Relaxed structures: Fm-3m Pt(110) on P42/mnm MgTa2O6(101)

9 cells of Pt(110) on 2 of MgTa2O6(101), with [1-1-2] along [010]; the film is strained by +0.9% and −2.4% in the plane and +1.5% along its normal. The learned potential PET-MAD placed the film on the substrate, for up to three pairs of terminations. DFT then relaxed up to 6 Å on each side of the interface, with the rest of the substrate held and the rest of the film rigid, and the same atoms of each slab alone.

The interface (Mg20O120Pt81Ta40), relaxed in r2SCAN+rVV10:
261
Lattice="4.7057 0 0 0 20.6238 0 0 0 48" pbc="T T F"
O 4.175 10.279 7.172
O 4.175 20.591 7.172
O 1.292 3.389 7.354
O 1.292 13.701 7.354
Mg 0.153 1.803 7.582
Mg 0.153 12.115 7.582
O 3.883 7.61 8.517
O 3.883 17.922 8.517
O 3.348 2.398 8.74
Ta 4.54 9.388 8.718
O 3.348 12.71 8.74
Ta 4.54 19.7 8.718
Ta 2.143 4.157 8.794
O 1.369 5.855 8.796
Ta 2.143 14.469 8.794
O 1.369 16.167 8.796
O 1.134 0.635 8.918
O 1.134 10.947 8.918
O 3.772 4.888 9.718
O 3.772 15.2 9.718
Ta 0.018 6.63 9.991
O 3.344 10.017 10.005
Ta 0.018 16.942 9.991
O 3.344 20.329 10.005
Ta 2.395 1.444 10.132
O 1.002 8.355 10.078
Ta 2.395 11.756 10.132
O 1.002 18.666 10.078
O 1.368 3.18 10.218
O 1.368 13.492 10.218
O 3.754 2.049 11.421
O 3.339 7.137 11.357
O 3.754 12.361 11.421
O 3.339 17.449 11.357
Mg 4.661 3.934 11.495
O 0.975 5.746 11.549
Mg 2.318 8.99 11.493
Mg 4.661 14.246 11.495
O 0.975 16.058 11.549
Mg 2.318 19.302 11.493
O 1.413 0.574 11.623
O 1.413 10.886 11.623
O 3.242 4.536 12.777
O 3.807 9.691 12.783
O 3.242 14.848 12.777
O 3.807 20.003 12.783
Ta 0 1.157 12.872
Ta 2.353 6.313 12.872
Ta 0 11.469 12.872
Ta 2.353 16.625 12.872
O 0.95 2.876 13.058
O 1.403 8.032 13.058
O 0.95 13.188 13.058
O 1.403 18.344 13.058
O 3.303 1.855 14.09
O 3.756 7.011 14.09
O 3.303 12.167 14.09
O 3.756 17.323 14.09
Ta 2.353 3.574 14.277
Ta 0 8.73 14.277
Ta 2.353 13.886 14.277
Ta 0 19.042 14.277
O 0.897 0.197 14.372
O 1.456 5.353 14.372
O 0.897 10.508 14.372
O 1.456 15.665 14.372
O 3.756 4.156 15.554
O 3.303 9.312 15.554
O 3.756 14.468 15.554
O 3.303 19.624 15.554
Mg 2.353 0.861 15.668
Mg 0 6.017 15.668
Mg 2.353 11.173 15.668
Mg 0 16.329 15.668
O 1.403 2.722 15.781
O 0.95 7.878 15.781
O 1.403 13.034 15.781
O 0.95 18.19 15.781
O 3.809 1.526 16.963
O 3.25 6.681 16.963
O 3.809 11.837 16.963
O 3.25 16.993 16.963
Ta 0 3.304 17.059
Ta 2.353 8.46 17.059
Ta 0 13.616 17.059
Ta 2.353 18.772 17.059
O 0.95 5.023 17.245
O 1.403 10.179 17.245
O 0.95 15.335 17.245
O 1.403 20.491 17.245
O 3.303 4.002 18.278
O 3.756 9.158 18.278
O 3.303 14.314 18.278
O 3.756 19.47 18.278
Ta 0 0.566 18.464
Ta 2.353 5.721 18.464
Ta 0 10.877 18.464
Ta 2.353 16.033 18.464
O 0.897 2.344 18.559
O 1.456 7.5 18.559
O 0.897 12.656 18.559
O 1.456 17.812 18.559
O 3.303 1.148 19.742
O 3.756 6.303 19.742
O 3.303 11.459 19.742
O 3.756 16.615 19.742
Mg 2.353 3.008 19.855
Mg 0 8.165 19.855
Mg 2.353 13.32 19.855
Mg 0 18.476 19.855
O 1.403 4.87 19.968
O 0.95 10.025 19.968
O 1.403 15.181 19.968
O 0.95 20.337 19.968
Ta 2.353 0.296 21.246
O 3.809 3.673 21.151
Ta 0 5.452 21.246
O 3.25 8.829 21.151
Ta 2.353 10.607 21.246
O 3.809 13.985 21.151
Ta 0 15.763 21.246
O 3.25 19.141 21.151
O 1.403 2.015 21.433
O 0.95 7.171 21.433
O 1.403 12.327 21.433
O 0.95 17.483 21.433
O 3.756 0.994 22.465
O 3.303 6.15 22.465
O 3.756 11.306 22.465
O 3.303 16.462 22.465
Ta 2.354 7.87 22.623
Ta 2.363 18.181 22.619
Ta 0.001 2.713 22.69
O 1.444 9.638 22.718
Ta 0.011 13.026 22.697
O 1.462 19.956 22.743
O 0.883 4.492 22.765
O 0.891 14.818 22.761
O 3.731 8.444 23.898
O 3.771 18.767 23.872
Mg 4.681 0.003 23.998
O 3.289 3.271 23.964
Mg 4.681 10.31 23.985
O 3.321 13.616 23.975
Mg 2.33 5.116 24.055
O 1.396 6.976 24.131
Mg 2.342 15.435 24.057
O 0.959 1.891 24.201
O 0.994 12.23 24.182
O 1.438 17.318 24.155
O 3.744 5.763 25.345
Ta 4.629 7.401 25.332
O 3.357 11.039 25.335
Ta 4.65 17.754 25.336
O 3.32 0.684 25.361
O 0.981 9.294 25.413
O 3.833 16.051 25.362
Ta 2.363 2.492 25.544
O 0.898 19.642 25.543
Ta 2.381 12.833 25.556
O 1.399 4.154 25.802
O 1.421 14.504 25.792
Ta 2.226 9.99 26.541
O 3.371 18.651 26.533
O 3.477 8.431 26.575
Ta 2.24 20.275 26.608
O 3.762 3.211 26.67
O 3.802 13.521 26.75
O 0.833 6.613 26.887
O 0.859 17.062 26.906
O 1.573 11.761 26.958
O 1.634 1.448 27.083
Ta 0.018 4.748 27.145
Ta 4.672 15.163 27.074
Mg 2.355 7.336 27.781
O 3.212 5.633 27.948
O 3.151 15.815 28.001
Mg 2.429 17.635 28.02
O 1.605 9.187 28.133
O 1.909 19.571 28.353
Pt 1.543 15.199 29.276
Pt 0.415 3.941 29.561
Pt 1.827 1.656 29.653
Pt 3.318 13.116 29.693
Pt 0.214 17.617 29.848
Pt 3.292 19.934 29.825
Pt 3.524 6.102 29.909
Pt 0.12 10.889 29.901
Pt 1.672 8.656 30.047
Pt 4.197 1.624 30.948
Pt 4.136 15.331 30.945
Pt 2.687 3.827 31.004
Pt 0.999 13.163 31.015
Pt 1.143 6.154 31.095
Pt 2.529 10.927 31.143
Pt 2.546 17.578 31.066
Pt 0.911 19.93 31.126
Pt 4.049 8.49 31.16
Pt 1.834 1.584 32.425
Pt 0.286 3.854 32.477
Pt 3.425 6.133 32.525
Pt 3.393 13.112 32.503
Pt 1.817 15.363 32.453
Pt 1.758 8.452 32.593
Pt 0.214 10.785 32.6
Pt 0.186 17.607 32.56
Pt 3.34 19.919 32.56
Pt 4.171 1.599 33.872
Pt 2.605 3.858 33.893
Pt 1.031 6.134 33.922
Pt 2.58 10.762 33.938
Pt 1.042 13.086 33.893
Pt 4.151 15.341 33.898
Pt 2.555 17.612 33.923
Pt 1.022 19.94 33.931
Pt 4.139 8.438 33.95
Pt 1.801 1.589 35.334
Pt 0.232 3.881 35.334
Pt 3.369 6.172 35.334
Pt 1.801 8.464 35.334
Pt 0.232 10.755 35.334
Pt 3.369 13.047 35.334
Pt 1.801 15.338 35.334
Pt 0.232 17.63 35.334
Pt 3.369 19.921 35.334
Pt 4.154 1.588 36.717
Pt 2.585 3.88 36.717
Pt 1.016 6.171 36.717
Pt 4.154 8.463 36.717
Pt 2.585 10.754 36.717
Pt 1.016 13.046 36.717
Pt 4.154 15.338 36.717
Pt 2.585 17.629 36.717
Pt 1.016 19.921 36.717
Pt 1.802 1.588 38.129
Pt 0.233 3.88 38.129
Pt 3.37 6.171 38.129
Pt 1.802 8.463 38.129
Pt 0.233 10.754 38.129
Pt 3.37 13.046 38.129
Pt 1.802 15.337 38.129
Pt 0.233 17.629 38.129
Pt 3.37 19.92 38.129
Pt 4.158 1.591 39.624
Pt 2.589 3.882 39.624
Pt 1.021 6.174 39.624
Pt 4.158 8.466 39.624
Pt 2.589 10.757 39.624
Pt 1.021 13.049 39.624
Pt 4.158 15.34 39.624
Pt 2.589 17.632 39.624
Pt 1.021 19.923 39.624
Pt 1.806 1.59 40.844
Pt 0.238 3.881 40.844
Pt 3.375 6.173 40.844
Pt 1.806 8.464 40.844
Pt 0.238 10.756 40.844
Pt 3.375 13.047 40.844
Pt 1.806 15.339 40.844
Pt 0.238 17.631 40.844
Pt 3.375 19.922 40.844

The strained slab of Fm-3m Pt(110) alone (Pt81), relaxed in r2SCAN+rVV10:
81
Lattice="4.7057 0 0 0 20.6238 0 0 0 25.6" pbc="T T F"
Pt 1.797 1.575 7.324
Pt 0.228 3.866 7.324
Pt 3.365 6.157 7.324
Pt 1.797 8.449 7.324
Pt 0.228 10.741 7.324
Pt 3.366 13.032 7.324
Pt 1.797 15.324 7.324
Pt 0.228 17.615 7.324
Pt 3.365 19.907 7.324
Pt 4.15 1.572 8.525
Pt 2.581 3.864 8.526
Pt 1.013 6.156 8.526
Pt 4.15 8.447 8.526
Pt 2.581 10.739 8.525
Pt 1.013 13.03 8.526
Pt 4.15 15.322 8.525
Pt 2.581 17.613 8.526
Pt 1.013 19.905 8.526
Pt 1.797 1.568 10.038
Pt 0.228 3.86 10.038
Pt 3.366 6.151 10.038
Pt 1.797 8.443 10.038
Pt 0.228 10.734 10.038
Pt 3.366 13.026 10.038
Pt 1.797 15.317 10.038
Pt 0.228 17.609 10.038
Pt 3.366 19.9 10.038
Pt 4.15 1.567 11.394
Pt 2.581 3.858 11.394
Pt 1.012 6.15 11.394
Pt 4.15 8.441 11.394
Pt 2.581 10.733 11.394
Pt 1.012 13.024 11.394
Pt 4.15 15.316 11.394
Pt 2.581 17.607 11.394
Pt 1.012 19.899 11.394
Pt 1.796 1.566 12.809
Pt 0.228 3.858 12.809
Pt 3.365 6.149 12.809
Pt 1.796 8.441 12.809
Pt 0.228 10.732 12.809
Pt 3.365 13.024 12.809
Pt 1.796 15.316 12.809
Pt 0.228 17.607 12.809
Pt 3.365 19.898 12.809
Pt 4.149 1.566 14.193
Pt 2.581 3.857 14.193
Pt 1.012 6.149 14.193
Pt 4.149 8.44 14.193
Pt 2.581 10.732 14.193
Pt 1.012 13.023 14.193
Pt 4.149 15.315 14.193
Pt 2.581 17.606 14.193
Pt 1.012 19.898 14.193
Pt 1.797 1.565 15.604
Pt 0.229 3.857 15.604
Pt 3.366 6.148 15.604
Pt 1.797 8.44 15.604
Pt 0.229 10.731 15.604
Pt 3.366 13.023 15.604
Pt 1.797 15.314 15.604
Pt 0.229 17.606 15.604
Pt 3.366 19.898 15.604
Pt 4.154 1.568 17.099
Pt 2.585 3.86 17.099
Pt 1.016 6.151 17.099
Pt 4.154 8.443 17.099
Pt 2.585 10.734 17.099
Pt 1.016 13.026 17.099
Pt 4.154 15.317 17.099
Pt 2.585 17.609 17.099
Pt 1.016 19.901 17.099
Pt 1.802 1.567 18.319
Pt 0.234 3.859 18.319
Pt 3.371 6.15 18.319
Pt 1.802 8.442 18.319
Pt 0.234 10.733 18.319
Pt 3.371 13.025 18.319
Pt 1.802 15.316 18.319
Pt 0.234 17.608 18.319
Pt 3.371 19.899 18.319
